Tetragonal RbCdP from first principles

RbCdP was built from KCdP (P4/nmm; itself a constructed crystal) by replacing K by Rb.

How was it computed?
Structure relaxed by r2SCAN in the program VASP. Also run on that structure: the hybrid HSE06 (Quantum ESPRESSO).

Computing times, on virtual CPUs of a shared Intel Xeon server
Method | k-points | One run
r2SCAN (VASP) | 6×6×3 | not given
mBJ (VASP) | 6×6×3 | not given
TM (VASP) | 6×6×3 | not given
HSE06 (Quantum ESPRESSO) | 3×3×2 | 1.8 min on 4 CPUs
r2SCANh (VASP) | 3×3×2 | not given
One run is the wall time to compute the 6-atom cell from scratch, at fixed geometry with those k-points, plus any analysis of its bands, orbitals and charges, which differs between methods.

The formation energy's elemental references include orthorhombic P. For the thermal conductivity, force constants were fitted to randomly displaced supercells, with k-meshes of their own, for the phonons' Boltzmann equation with three-phonon, four-phonon and isotope scattering. The crystal is perfect, ordered and at its 0 K volume, and conduction and scattering by electrons are left out. With r2SCAN or PBEsol, half of about 90 measured crystals came within a fifth and nine in ten within a factor of 2, not counting the softest and most anharmonic, for which no value is given. Where no program gave Born charges under r2SCAN, PBEsol's were used, which in eleven tests changed a value by up to 4%. A learned potential lacks long-range dipole forces, and is typically 10 to 25% from DFT.

Where are the atoms?
The crystal is tetragonal (P4/nmm). Its primitive cell in POSCAR format:
RbCdP
1.0
4.5312 0 0
0 4.5312 0
0 0 8.0959
P Rb Cd
2 2 2
Direct
0.5 0 0.8101
0 0.5 0.1899
0.5 0 0.3529
0 0.5 0.6471
0 0 0
0.5 0.5 0

What is known of its stability?
At 0 K, r2SCAN finds no imaginary vibration at the zone centre.

What does the calculation predict?
Method | Band gap (eV) | Formation energy (eV/atom) | Volume per atom (Å³) | Mean lattice thermal conductivity at 300 K (W/(m K))
r2SCAN | 0.94 | −0.450 | 27.70 | 2.64
HSE06 | 1.09 | n/a | n/a | n/a

In r2SCAN the gap is indirect; the valence edge is mainly P p; the conduction edge is mainly Cd s and P s. All-electron LDA (VWN) in the program FLEUR disagrees on the band gap, giving 0.28 eV. mBJ in the program VASP disagrees on the band gap, giving 1.57 eV.